Relaxed surfaces of Sc6Al2O (Fm-3m)

Miller indices refer to the conventional cell with roughly a = 8.9 Å. A slab's termination, or an adsorbate's site, needn't be the most stable one. Unless it was free, the lattice is the bulk crystal's, which may come from another functional.

A (111) slab with O beyond the crystal's formula (4 Al, 3 O and 12 Sc atoms), relaxed in r2SCAN:
19
Lattice="6.233 0 0 -3.1165 5.398 0 0 0 25.1359" pbc="T T F"
O 0 0 7.797
Sc 0 1.786 8.639
Sc -1.57 4.505 8.639
Sc 1.57 4.505 8.639
Al 3.117 1.799 8.891
Al 0 0 11.296
Sc 3.117 0.022 11.269
Sc 1.577 2.688 11.269
Sc 4.656 2.688 11.269
O 3.117 1.799 12.568
Al 0 3.599 13.84
Sc 1.577 0.911 13.867
Sc 4.656 0.911 13.867
Sc 3.117 3.577 13.867
Al 3.117 1.799 16.245
Sc 0 1.813 16.497
Sc -1.547 4.492 16.497
Sc 1.547 4.492 16.497
O 0 3.599 17.339

A (111) slab (4 Al, 2 O and 12 Sc atoms, net moment 0.7 μB), relaxed in r2SCAN:
18
Lattice="6.233 0 0 -3.1165 5.398 0 0 0 22.5778" pbc="T T F"
Sc 3.117 0.005 7.429
Sc 1.563 2.696 7.429
Sc 4.67 2.696 7.429
Al 0 0 7.57
O 3.117 1.799 8.736
Sc 1.567 0.905 10.014
Sc 4.666 0.905 10.014
Al 0 3.599 9.96
Sc 3.117 3.588 10.014
Sc 0 1.81 12.564
Al 3.117 1.799 12.618
Sc -1.549 4.493 12.564
Sc 1.549 4.493 12.564
O 0 3.599 13.842
Al 0 0 15.007
Sc -1.554 2.702 15.149
Sc 1.554 2.702 15.149
Sc 0 5.393 15.149

A (111) slab with Al2Sc6 beyond the crystal's formula (6 Al, 2 O and 18 Sc atoms, net moment 4.1 μB), relaxed in r2SCAN:
26
Lattice="6.233 0 0 -3.1165 5.398 0 0 0 27.7037" pbc="T T F"
Sc 1.585 0.915 7.439
Sc 4.648 0.915 7.439
Sc 3.117 3.568 7.439
Al 0 3.599 7.603
Sc 0 1.808 10.013
Al 3.117 1.799 9.975
Sc -1.551 4.494 10.013
Sc 1.551 4.494 10.013
O 0 3.599 11.309
Al 0 0 12.579
Sc -1.557 2.7 12.577
Sc 1.557 2.7 12.577
Sc 0 5.397 12.577
Sc 1.557 0.899 15.126
Sc 4.676 0.899 15.126
Al 0 3.599 15.125
Sc 3.117 3.6 15.126
O 0 0 16.395
Sc 0 1.791 17.691
Al 3.117 1.799 17.728
Sc -1.566 4.503 17.691
Sc 1.566 4.503 17.691
Al 0 0 20.1
Sc 3.117 0.031 20.265
Sc 1.585 2.683 20.265
Sc 4.648 2.683 20.265

A (111) slab with Sc8O beyond the crystal's formula (10 Al, 6 O and 38 Sc atoms), relaxed in r2SCAN:
54
Lattice="6.233 0 0 0 10.7959 0 0 0 32.8216" pbc="T T F"
Sc 0 7.193 9.56
Sc 0 1.784 10.028
Sc 1.595 4.459 10.028
Sc 4.638 4.459 10.028
Sc 3.117 7.165 10.039
Sc 1.552 9.961 10.009
Sc 4.681 9.961 10.009
Al 3.117 1.805 10.147
O 0 0.031 11.34
O 3.117 5.359 11.347
Sc 1.55 6.292 12.544
Sc 4.683 6.292 12.544
Sc 0 8.99 12.515
Sc 1.568 0.904 12.586
Sc 4.665 0.904 12.586
Al 0 3.592 12.563
Sc 3.117 3.573 12.602
Al 3.117 8.999 12.552
Sc 1.542 2.701 15.145
Sc 4.691 2.701 15.145
Sc 0 5.379 15.112
Al 3.117 5.402 15.132
Sc 1.572 8.114 15.114
Sc 4.661 8.114 15.114
Al 0 10.791 15.151
Sc 3.117 10.786 15.15
O 0 3.599 16.411
O 3.117 8.997 16.411
Sc 0 1.818 17.709
Al 3.117 1.795 17.69
Sc 1.542 4.496 17.677
Sc 4.691 4.496 17.677
Al 0 7.202 17.67
Sc 3.117 7.207 17.671
Sc 1.572 9.879 17.708
Sc 4.661 9.879 17.708
Sc 3.117 3.624 20.22
Sc 1.568 6.294 20.236
Sc 4.665 6.294 20.236
Sc 1.55 0.906 20.278
Sc 4.683 0.906 20.278
Al 0 3.606 20.258
Sc 0 9.003 20.307
Al 3.117 8.995 20.269
O 3.117 1.839 21.475
O 0 7.166 21.481
Al 3.117 5.393 22.675
Sc 3.117 0.032 22.783
Sc 1.595 2.738 22.794
Sc 4.638 2.738 22.794
Sc 0 5.413 22.794
Sc 1.552 8.032 22.813
Sc 4.681 8.032 22.813
Sc 0 0.004 23.262

A (111) slab with Al2Sc14 beyond the crystal's formula (10 Al, 4 O and 38 Sc atoms, net moment 2.9 μB), relaxed in r2SCAN:
52
Lattice="6.233 0 0 0 10.7959 0 0 0 32.8039" pbc="T T F"
Sc 3.116 1.814 9.653
Sc 0 1.786 10.024
Sc 1.549 4.593 10.021
Sc 4.684 4.593 10.021
Sc 3.117 7.188 10.007
Sc 1.525 9.847 9.985
Sc 4.708 9.848 9.985
Al 0 7.195 10.178
Sc 3.117 0.048 12.461
Sc 1.598 2.707 12.523
Sc 4.635 2.707 12.523
Al 0 10.792 12.547
Sc 0 5.408 12.618
Al 3.117 5.417 12.559
Sc 1.55 8.096 12.597
Sc 4.683 8.096 12.597
O 3.117 1.786 13.828
O 0 7.213 13.877
Sc 1.573 0.895 15.104
Sc 4.661 0.895 15.104
Al 0 3.59 15.113
Sc 3.117 3.594 15.104
Sc 1.561 6.31 15.143
Sc 4.672 6.31 15.143
Al 3.117 9.006 15.144
Sc 0 8.998 15.158
Sc 0 1.798 17.646
Al 3.116 1.789 17.66
Sc 1.561 4.486 17.661
Sc 4.672 4.486 17.661
Al 0 7.206 17.691
Sc 3.116 7.202 17.7
Sc 1.572 9.9 17.7
Sc 4.661 9.901 17.7
O 0 3.583 18.926
O 3.116 9.01 18.976
Sc 1.55 2.7 20.207
Sc 4.683 2.7 20.207
Sc 0 5.388 20.186
Al 3.116 5.379 20.245
Al 0 0.004 20.257
Sc 1.598 8.089 20.281
Sc 4.635 8.089 20.281
Sc 3.116 10.747 20.343
Al 0 3.6 22.626
Sc 1.525 0.948 22.819
Sc 4.708 0.948 22.819
Sc 3.116 3.608 22.797
Sc 1.549 6.202 22.783
Sc 4.684 6.203 22.783
Sc 0 9.01 22.78
Sc 3.117 8.982 23.151
